Relaxed structures from a DFT study of Ti on Sc's site at the superlattice intrinsic stacking fault on (111) in Al3Sc (Pm-3m)

They can include metastable forms and reference structures, such as a clean host or a free molecule. Learned potentials proposed many of the starting structures, and made any amorphous part.

A guest at one site (Al90Sc29Ti), relaxed in r2SCAN:
120
Lattice="8.6692 -5.0052 0 0 10.0104 0 -2.8897 -1.6684 23.5511" pbc="T T T"
Sc 5.781 -3.332 1.212
Al 1.447 -0.83 1.211
Al 4.336 -0.83 1.209
Al 7.225 -0.829 1.211
Al 0.002 1.673 1.211
Sc 2.891 1.672 1.209
Al 5.781 1.673 1.21
Al 1.447 4.175 1.209
Al 4.337 4.175 1.21
Al 7.227 4.176 1.21
Sc 0.002 6.678 1.212
Al 2.892 6.677 1.211
Al 7.228 -4.167 3.576
Sc 2.892 -1.666 3.571
Al 5.781 -1.662 3.576
Al 1.446 0.838 3.572
Al 4.339 0.838 3.574
Al 7.226 0.839 3.575
Sc 0.001 3.342 3.571
Al 2.892 3.343 3.574
Sc 5.783 3.342 3.571
Al 1.449 5.842 3.576
Al 4.337 5.843 3.575
Al 0.003 8.348 3.576
Al 4.337 -2.498 5.94
Al 7.227 -2.497 5.939
Al 2.892 0.002 5.931
Al 1.445 2.509 5.931
Al 4.34 2.509 5.93
Al 7.227 2.508 5.941
Al 0.002 5.01 5.94
Al 5.783 5.01 5.941
Al 1.448 7.512 5.939
Sc 0.005 0.006 5.952
Sc 5.779 0.007 5.952
Sc 2.892 5.007 5.952
Sc 5.784 -3.33 8.311
Al 1.461 -0.832 8.295
Al 4.326 -0.833 8.297
Al 7.231 -0.829 8.294
Al 0.007 1.686 8.295
Sc 2.895 1.675 8.27
Al 5.782 1.686 8.295
Al 1.439 4.168 8.297
Al 4.349 4.169 8.295
Al 7.227 4.176 8.297
Sc 0.006 6.679 8.311
Al 2.895 6.681 8.294
Al 7.321 -4.203 10.642
Al 5.766 -1.563 10.642
Al 7.134 0.803 10.642
Al 1.526 5.78 10.642
Al 4.26 5.782 10.642
Al 0.018 8.447 10.642
Sc 2.893 -1.683 10.659
Al 1.425 0.826 10.663
Al 4.36 0.826 10.662
Sc -0.014 3.352 10.659
Al 2.892 3.368 10.662
Sc 5.8 3.352 10.66
Sc 5.782 -3.333 12.949
Sc 0.002 6.678 12.949
Al 2.893 -3.434 12.98
Al -1.356 -0.779 12.979
Al 1.405 -0.76 12.982
Al 4.379 -0.76 12.981
Al 0.042 1.602 12.982
Al 5.744 1.603 12.983
Ti 2.892 1.673 13.006
Al -1.53 4.227 12.98
Al 1.528 4.177 12.981
Al 4.257 4.177 12.983
Al 4.34 -4.17 15.309
Al 0.005 -1.666 15.311
Sc 2.89 -1.673 15.314
Al 5.776 -1.666 15.311
Al -1.443 0.842 15.311
Al 1.47 0.852 15.298
Al 4.313 0.851 15.301
Sc -0.007 3.344 15.314
Al 2.891 3.314 15.301
Sc 5.787 3.345 15.316
Al -1.444 5.848 15.309
Al 1.442 5.84 15.311
Al 5.784 -4.999 17.672
Al 1.446 -2.501 17.673
Al 4.338 -2.501 17.671
Sc 0.007 0.007 17.653
Al 2.892 0.011 17.666
Sc 5.778 0.008 17.654
Al -1.445 2.508 17.673
Al 1.453 2.504 17.666
Al 4.331 2.504 17.667
Al 0 5.012 17.671
Sc 2.892 5.005 17.654
Al -1.44 7.513 17.672
Al 2.893 -3.334 20.032
Sc 5.783 -3.332 20.036
Al -1.441 -0.829 20.033
Al 1.446 -0.827 20.032
Al 4.339 -0.828 20.034
Al 0.004 1.67 20.032
Sc 2.893 1.674 20.033
Al 5.783 1.67 20.032
Al -1.444 4.177 20.032
Al 1.45 4.177 20.034
Al 4.335 4.178 20.032
Sc 0.003 6.679 20.036
Al 4.337 -4.166 22.398
Al 0.003 -1.663 22.396
Sc 2.893 -1.663 22.396
Al 5.783 -1.662 22.396
Al -1.441 0.839 22.396
Al 1.448 0.839 22.398
Al 4.339 0.839 22.396
Sc 0.004 3.342 22.396
Al 2.893 3.343 22.396
Sc 5.783 3.342 22.396
Al -1.442 5.844 22.398
Al 1.449 5.844 22.396

A guest at one site (Al90Sc29Ti), relaxed in r2SCAN:
120
Lattice="8.6692 -5.0052 0 0 10.0104 0 -2.8897 -1.6684 23.5511" pbc="T T T"
Sc 5.781 -3.333 1.209
Al 1.448 -0.83 1.208
Al 4.337 -0.831 1.207
Al 7.227 -0.83 1.208
Al 0.002 1.674 1.208
Sc 2.891 1.673 1.209
Al 5.781 1.673 1.207
Al 1.446 4.176 1.207
Al 4.336 4.175 1.207
Al 7.226 4.175 1.206
Sc 0.002 6.678 1.209
Al 2.892 6.679 1.208
Al 7.228 -4.168 3.572
Sc 2.892 -1.664 3.57
Al 5.781 -1.663 3.573
Al 1.446 0.838 3.571
Al 4.338 0.838 3.573
Al 7.225 0.838 3.571
Sc 0.002 3.341 3.57
Al 2.892 3.343 3.573
Sc 5.781 3.341 3.567
Al 1.448 5.843 3.573
Al 4.336 5.843 3.571
Al 0.002 8.349 3.572
Al 4.336 -2.497 5.936
Al 7.228 -2.497 5.935
Sc 0.003 0.005 5.947
Al 2.892 0.003 5.936
Sc 5.782 0.004 5.946
Al 1.446 2.508 5.936
Al 4.34 2.509 5.932
Al 7.225 2.509 5.934
Al 0.003 5.009 5.936
Sc 2.891 5.01 5.946
Al 5.782 5.008 5.934
Al 1.449 7.513 5.935
Sc 5.785 -3.33 8.299
Al 1.456 -0.834 8.296
Al 4.329 -0.832 8.298
Al 7.238 -0.831 8.295
Al 0.003 1.683 8.296
Sc 2.894 1.674 8.298
Al 5.784 1.683 8.285
Al 1.441 4.17 8.298
Al 4.347 4.172 8.285
Al 7.22 4.172 8.288
Sc 0.005 6.68 8.299
Al 2.896 6.689 8.295
Al 7.295 -4.211 10.636
Al 5.782 -1.573 10.638
Al 1.371 0.795 10.639
Al 4.409 0.802 10.636
Al 7.156 0.803 10.638
Sc 5.782 3.342 10.636
Al 2.896 3.422 10.636
Al 1.526 5.798 10.638
Al 4.27 5.8 10.638
Al -0.002 8.428 10.636
Sc 2.893 -1.663 10.669
Sc 0.003 3.342 10.669
Al 2.905 -3.429 12.993
Sc 5.782 -3.316 12.962
Al -1.419 -0.816 13.015
Al 1.359 -0.791 12.992
Al 4.414 -0.772 12.991
Al -0.008 1.577 12.992
Al 5.783 1.645 13.016
Sc 2.877 1.664 12.961
Al -1.52 4.235 12.993
Al 1.536 4.214 12.991
Al 4.313 4.19 13.016
Sc 0.016 6.67 12.962
Al 4.362 -4.195 15.323
Al -0.037 -1.672 15.325
Sc 2.89 -1.665 15.313
Al 5.78 -1.672 15.324
Al -1.469 0.809 15.325
Al 1.453 0.842 15.321
Al 4.348 0.875 15.325
Sc 0 3.34 15.313
Al 2.929 3.333 15.325
Al 1.439 5.847 15.324
Al -1.455 5.88 15.323
Ti 5.78 3.34 15.37
Al 5.782 -5.018 17.65
Al 1.44 -2.5 17.667
Al 4.343 -2.503 17.666
Sc 0.009 0.008 17.663
Al 2.895 0.012 17.666
Sc 5.782 -0.001 17.663
Al -1.447 2.502 17.667
Al 1.455 2.506 17.666
Al 4.353 2.516 17.651
Al 0.001 5.017 17.666
Sc 2.888 5.013 17.663
Al -1.457 7.521 17.65
Al 2.892 -3.333 20.03
Sc 5.783 -3.337 20.028
Al -1.444 -0.831 20.03
Al 1.448 -0.827 20.03
Al 4.339 -0.83 20.032
Al 0.005 1.672 20.03
Sc 2.898 1.676 20.028
Al 5.783 1.677 20.028
Al -1.444 4.176 20.03
Al 1.448 4.178 20.032
Al 4.341 4.175 20.028
Sc -0.001 6.681 20.028
Al 4.339 -4.166 22.395
Al 0.003 -1.664 22.394
Sc 2.893 -1.663 22.392
Al 5.783 -1.664 22.394
Al -1.442 0.839 22.394
Al 1.448 0.839 22.395
Al 4.338 0.84 22.394
Sc 0.003 3.342 22.392
Al 2.894 3.342 22.394
Sc 5.783 3.342 22.392
Al -1.441 5.846 22.395
Al 1.448 5.845 22.394

A guest at one site (Al90Sc29Ti), relaxed in r2SCAN:
120
Lattice="8.6692 -5.0052 0 0 10.0104 0 -2.8897 -1.6684 23.5511" pbc="T T T"
Sc 5.781 -3.333 1.204
Al 1.446 -0.829 1.203
Al 4.337 -0.829 1.202
Al 7.225 -0.829 1.204
Al 0.002 1.672 1.203
Sc 2.892 1.673 1.199
Al 5.781 1.672 1.203
Al 1.448 4.175 1.202
Al 4.336 4.175 1.203
Al 7.226 4.175 1.203
Sc 0.002 6.678 1.204
Al 2.892 6.676 1.204
Al 7.228 -4.168 3.57
Sc 2.891 -1.664 3.566
Al 5.781 -1.661 3.569
Al 1.446 0.838 3.567
Al 4.339 0.837 3.568
Al 7.225 0.837 3.568
Sc 0.002 3.341 3.566
Al 2.891 3.344 3.568
Sc 5.781 3.341 3.566
Al 1.449 5.842 3.569
Al 4.335 5.843 3.568
Al 0.002 8.349 3.57
Al 4.335 -2.497 5.934
Al 7.228 -2.497 5.932
Sc 0.002 0.005 5.946
Al 2.892 0.003 5.933
Sc 5.781 0.004 5.946
Al 1.446 2.508 5.933
Al 4.339 2.508 5.931
Al 7.225 2.509 5.934
Al 0.002 5.008 5.934
Sc 2.892 5.01 5.946
Al 5.782 5.007 5.934
Al 1.449 7.513 5.932
Sc 5.784 -3.331 8.296
Al 1.457 -0.833 8.291
Al 4.331 -0.833 8.294
Al 7.236 -0.833 8.291
Al 0.004 1.683 8.291
Sc 2.895 1.675 8.296
Al 5.784 1.682 8.291
Al 1.441 4.172 8.294
Al 4.346 4.173 8.291
Al 7.219 4.171 8.294
Sc 0.005 6.679 8.296
Al 2.894 6.688 8.291
Al 7.297 -4.208 10.639
Al 5.782 -1.583 10.639
Al 1.377 0.799 10.64
Al 4.406 0.798 10.64
Al 7.158 0.8 10.641
Al 2.891 3.422 10.64
Al 1.517 5.804 10.639
Al 4.269 5.804 10.641
Al 0.002 8.428 10.639
Sc 2.892 -1.663 10.661
Sc 0.003 3.341 10.661
Sc 5.783 3.342 10.661
Al 2.895 -3.416 12.99
Sc 5.788 -3.336 12.976
Al -1.37 -0.788 12.994
Al 1.374 -0.786 12.996
Al 4.411 -0.79 12.989
Al 0.003 1.588 12.996
Al 5.781 1.589 12.99
Sc 2.886 1.669 12.977
Al -1.514 4.22 12.99
Al 1.519 4.219 12.989
Al 4.264 4.217 12.99
Sc 0.002 6.685 12.976
Al 4.35 -4.161 15.335
Sc 2.896 -1.668 15.322
Al 5.782 -1.678 15.337
Al 4.323 0.844 15.338
Sc 0.001 3.347 15.322
Al 2.889 3.327 15.338
Sc 5.774 3.337 15.322
Al -1.431 5.852 15.335
Al 1.435 5.851 15.337
Al 0.002 -1.656 15.361
Al -1.436 0.834 15.361
Al 1.441 0.835 15.359
Al 5.816 -5 17.679
Al 1.431 -2.469 17.68
Al 4.339 -2.498 17.677
Ti 0.004 0.005 17.659
Al 2.859 0.006 17.678
Sc 5.783 0.005 17.666
Al -1.426 2.478 17.68
Al 1.432 2.478 17.678
Al 4.336 2.507 17.679
Al 0.003 5.012 17.677
Sc 2.893 5.01 17.666
Al -1.425 7.541 17.679
Al 2.891 -3.326 20.024
Sc 5.777 -3.328 20.036
Al -1.424 -0.819 19.999
Al 1.43 -0.818 19.997
Al 4.332 -0.83 20.025
Al 0.003 1.652 19.997
Sc 2.9 1.677 20.036
Al 5.785 1.679 20.024
Al -1.438 4.172 20.024
Al 1.444 4.172 20.025
Al 4.344 4.176 20.024
Sc 0.004 6.672 20.036
Al 4.337 -4.165 22.392
Al 0.003 -1.659 22.385
Sc 2.888 -1.66 22.383
Al 5.781 -1.663 22.391
Al -1.438 0.837 22.385
Al 1.446 0.838 22.386
Al 4.339 0.841 22.391
Sc 0.004 3.336 22.383
Al 2.895 3.342 22.391
Sc 5.788 3.345 22.383
Al -1.441 5.843 22.392
Al 1.448 5.843 22.391

A guest at one site (Al90Sc29Ti), relaxed in r2SCAN:
120
Lattice="8.6692 -5.0052 0 0 10.0104 0 -2.8897 -1.6684 23.5511" pbc="T T T"
Sc 5.781 -3.338 1.196
Al 1.447 -0.828 1.203
Al 4.338 -0.831 1.201
Al 7.225 -0.831 1.203
Al 0.004 1.672 1.203
Sc 2.896 1.675 1.196
Al 5.781 1.677 1.196
Al 1.446 4.177 1.201
Al 4.34 4.173 1.196
Al 7.223 4.174 1.195
Sc -0.003 6.681 1.196
Al 2.89 6.677 1.203
Al 7.227 -4.168 3.566
Sc 2.891 -1.665 3.562
Al 5.781 -1.663 3.566
Al 1.446 0.838 3.564
Al 4.338 0.838 3.565
Al 7.226 0.839 3.564
Sc 0.001 3.341 3.562
Al 2.892 3.342 3.565
Sc 5.782 3.341 3.558
Al 1.448 5.843 3.566
Al 4.337 5.843 3.564
Al 0.001 8.348 3.566
Al 4.336 -2.497 5.929
Al 7.228 -2.497 5.928
Sc 0.003 0.005 5.942
Al 2.892 0.003 5.929
Sc 5.782 0.005 5.942
Al 1.446 2.508 5.929
Al 4.338 2.508 5.927
Al 7.226 2.508 5.929
Al 0.002 5.009 5.929
Sc 2.892 5.01 5.942
Al 5.782 5.009 5.929
Al 1.449 7.513 5.928
Sc 5.784 -3.331 8.293
Al 1.456 -0.832 8.287
Al 4.331 -0.833 8.29
Al 7.235 -0.833 8.287
Al 0.004 1.682 8.287
Sc 2.894 1.674 8.289
Al 5.784 1.682 8.287
Al 1.441 4.172 8.29
Al 4.346 4.172 8.287
Al 7.221 4.172 8.289
Sc 0.005 6.679 8.293
Al 2.894 6.687 8.287
Al 7.298 -4.208 10.635
Al 5.78 -1.581 10.635
Al 1.379 0.799 10.635
Al 4.406 0.798 10.633
Al 7.156 0.799 10.636
Al 2.891 3.421 10.633
Al 1.518 5.802 10.635
Al 4.267 5.803 10.636
Al 0.002 8.429 10.635
Sc 2.893 -1.665 10.655
Sc 0.002 3.342 10.655
Sc 5.783 3.342 10.656
Al 2.893 -3.413 12.988
Sc 5.782 -3.332 12.967
Al -1.373 -0.79 12.986
Al 1.378 -0.788 12.988
Al 4.406 -0.789 12.987
Al 0.004 1.592 12.988
Al 5.782 1.592 12.988
Sc 2.892 1.673 12.972
Al -1.512 4.217 12.988
Al 1.517 4.215 12.987
Al 4.267 4.216 12.988
Sc 0.002 6.678 12.967
Al 4.343 -4.161 15.329
Al -0.001 -1.672 15.332
Sc 2.89 -1.658 15.336
Al 5.782 -1.673 15.332
Al -1.451 0.84 15.332
Al 1.458 0.845 15.337
Al 4.325 0.844 15.339
Sc 0.007 3.337 15.336
Al 2.891 3.328 15.339
Sc 5.774 3.337 15.336
Al -1.435 5.847 15.329
Al 1.44 5.849 15.332
Al 5.781 -5.005 17.692
Al 1.451 -2.493 17.693
Al 4.335 -2.494 17.691
Sc -0.004 0.001 17.67
Al 2.893 0.026 17.716
Sc 5.789 0.002 17.67
Al -1.437 2.508 17.693
Al 1.466 2.497 17.716
Al 4.319 2.497 17.718
Al 0.005 5.006 17.691
Sc 2.893 5.018 17.67
Al -1.447 7.514 17.692
Al 2.894 -3.334 20.037
Sc 5.783 -3.331 20.041
Al -1.441 -0.828 20.039
Al 1.463 -0.799 20.038
Al 4.322 -0.799 20.039
Al 0.037 1.671 20.038
Ti 2.894 1.674 20.04
Al 5.75 1.672 20.038
Al 1.466 4.147 20.039
Al 4.32 4.149 20.038
Al -1.443 4.178 20.037
Sc 0.004 6.679 20.041
Al 4.333 -4.171 22.387
Al 0.005 -1.655 22.386
Sc 2.893 -1.67 22.394
Al 5.781 -1.655 22.386
Al -1.434 0.837 22.386
Al 1.464 0.849 22.362
Al 4.322 0.849 22.362
Sc -0.003 3.346 22.394
Al 2.893 3.324 22.362
Sc 5.79 3.346 22.395
Al -1.448 5.843 22.387
Al 1.454 5.839 22.386

A guest at one site (Al90Sc29Ti), relaxed in r2SCAN:
120
Lattice="8.6692 -5.0052 0 0 10.0104 0 -2.8897 -1.6684 23.5511" pbc="T T T"
Sc 5.775 -3.33 1.207
Al 1.431 -0.82 1.173
Al 4.331 -0.832 1.197
Al 7.231 -0.835 1.198
Al 0.002 1.654 1.173
Sc 2.898 1.676 1.208
Al 5.783 1.679 1.198
Al 1.442 4.171 1.197
Al 4.343 4.174 1.198
Al 7.242 4.184 1.171
Sc 0.001 6.671 1.207
Al 2.89 6.684 1.198
Al 7.23 -4.17 3.56
Sc 2.886 -1.661 3.554
Al 5.78 -1.662 3.565
Al 1.443 0.836 3.558
Al 4.339 0.839 3.565
Al 7.226 0.837 3.563
Sc 0.002 3.335 3.554
Al 2.893 3.343 3.565
Sc 5.786 3.344 3.554
Al 1.447 5.841 3.565
Al 4.335 5.845 3.563
Al 0.001 8.352 3.56
Al 4.334 -2.496 5.927
Al 7.229 -2.497 5.925
Sc 0.003 0.005 5.934
Al 2.892 0.002 5.926
Sc 5.782 0.004 5.938
Al 1.445 2.509 5.926
Al 4.339 2.508 5.926
Al 7.225 2.509 5.926
Al 0.003 5.007 5.927
Sc 2.892 5.01 5.938
Al 5.782 5.007 5.926
Al 1.449 7.514 5.925
Sc 5.784 -3.331 8.289
Al 1.457 -0.833 8.282
Al 4.33 -0.834 8.286
Al 7.236 -0.833 8.283
Al 0.004 1.684 8.282
Sc 2.895 1.675 8.289
Al 5.783 1.682 8.283
Al 1.44 4.172 8.286
Al 4.346 4.172 8.283
Al 7.22 4.171 8.285
Sc 0.005 6.679 8.289
Al 2.894 6.688 8.283
Al 7.298 -4.208 10.63
Al 5.781 -1.581 10.63
Al 1.377 0.798 10.631
Al 4.408 0.797 10.63
Al 7.157 0.798 10.632
Al 2.892 3.424 10.63
Al 1.518 5.802 10.63
Al 4.267 5.804 10.632
Al 0.002 8.429 10.63
Sc 2.892 -1.663 10.653
Sc 0.003 3.341 10.653
Sc 5.783 3.342 10.651
Al 2.893 -3.414 12.984
Sc 5.782 -3.332 12.962
Al -1.374 -0.79 12.984
Al 1.377 -0.788 12.984
Al 4.407 -0.789 12.983
Al 0.003 1.591 12.984
Al 5.783 1.592 12.985
Sc 2.891 1.673 12.961
Al -1.513 4.218 12.984
Al 1.517 4.216 12.983
Al 4.268 4.217 12.985
Sc 0.002 6.678 12.962
Al 4.344 -4.163 15.329
Al 0 -1.672 15.331
Sc 2.89 -1.665 15.327
Al 5.781 -1.672 15.33
Al -1.451 0.841 15.331
Al 1.454 0.843 15.327
Al 4.329 0.842 15.331
Sc 0 3.34 15.327
Al 2.891 3.333 15.331
Sc 5.78 3.34 15.332
Al -1.436 5.848 15.329
Al 1.44 5.847 15.33
Al 5.783 -5.003 17.692
Al 1.447 -2.5 17.688
Al 4.34 -2.497 17.686
Sc -0.002 0.002 17.681
Al 2.891 0.007 17.686
Sc 5.783 0.011 17.681
Al -1.444 2.508 17.688
Al 1.449 2.505 17.686
Al 4.34 2.509 17.694
Al 0.004 5.012 17.686
Sc 2.898 5.007 17.681
Al -1.444 7.514 17.692
Sc 5.784 -3.324 20.046
Sc 2.887 1.67 20.045
Sc 0.01 6.676 20.046
Al 2.896 -3.34 20.051
Al -1.457 -0.838 20.079
Al 1.44 -0.826 20.051
Al 4.344 -0.823 20.053
Al 0.002 1.665 20.051
Al 5.783 1.691 20.077
Al -1.448 4.183 20.051
Al 1.456 4.178 20.053
Al 4.353 4.168 20.077
Al 4.355 -4.195 22.401
Al -0.029 -1.662 22.4
Sc 2.894 -1.663 22.399
Al 5.783 -1.662 22.399
Al -1.457 0.811 22.4
Al 1.448 0.839 22.4
Al 4.355 0.868 22.4
Sc 0.004 3.343 22.399
Al 2.926 3.342 22.4
Ti 5.784 3.343 22.4
Al 1.449 5.844 22.399
Al -1.458 5.874 22.401
